Computed properties of Tl2CdPbS4 (I-42m)

Tl2CdPbS4 was modelled from Tl2CdGeS4 (I-42m; itself a constructed crystal) by replacing Ge by Pb.

Method
The geometry is from r2SCAN (VASP, 500 eV cutoff) under symmetry constraints. Single-point runs followed with the hybrid HSE06 (VASP). Values from PBEsol (VASP) follow a separate relaxation.

Computing times, on virtual CPUs of a shared Intel Xeon server
Method | k-points | One run
r2SCAN (VASP) | 5×5×5 | not given
r2SCAN (GPAW) | 5×5×5 | 4.2 min on 4 CPUs
PBEsol (VASP) | 5×5×5 | not given
GLLB-SC (GPAW) | 5×5×5 | 71 s on 2 CPUs
TM (VASP) | 5×5×5 | not given
HSEsol (VASP) | 3×3×3 | not given
HSE06 (VASP) | 3×3×3 | not given
One run is the wall time to compute the 8-atom cell from scratch, at fixed geometry with those k-points, plus any analysis of its bands, orbitals and charges, which differs between methods. Semilocal runs correct the energies, forces and stresses of HSEsol (VASP) and HSE06 (VASP) for a coarse k-mesh, and a single run's time leaves them out.

Spin-orbit coupling is left out of the properties listed below, though the crystal holds Pb and Tl. The formation energy's elemental references include the S8 molecule. The HSE06 k-mesh is coarse, which can put its gap about 0.05 eV off.

Structure
The crystal is tetragonal (I-42m). Its primitive cell in extended XYZ format, in Å:
8
Lattice="-3.939 3.939 3.4187 3.939 -3.939 3.4187 3.939 3.939 -3.4187" pbc="T T T"
S -1.346 1.346 1.767
S 1.346 1.346 5.071
S 1.346 -1.346 1.767
S 2.593 2.593 1.652
Pb 0 0 3.419
Cd 0 0 0
Tl 3.939 0 0
Tl 0 3.939 0

Properties
Property | Method and value
Band gap (eV) | r2SCAN gives 0.79, HSE06 gives 1.28, PBEsol gives 0.16
Formation energy (eV/atom) | r2SCAN gives −0.432, PBEsol gives −0.290
Volume per atom (Å³) | r2SCAN gives 26.52, PBEsol gives 25.02
Bulk modulus (GPa) | r2SCAN gives 30, PBEsol gives 31
Harmonic-mean electron mass (m_e) | r2SCAN gives 0.490, HSE06 gives 0.468

In r2SCAN the gap is indirect; the valence edge is mainly S p and Tl s; the conduction edge is mainly S p and Pb s.

Stability
At 0 K, r2SCAN in the program GPAW finds a vibration that is very soft or unstable, though PBEsol finds no imaginary vibration at the zone centre.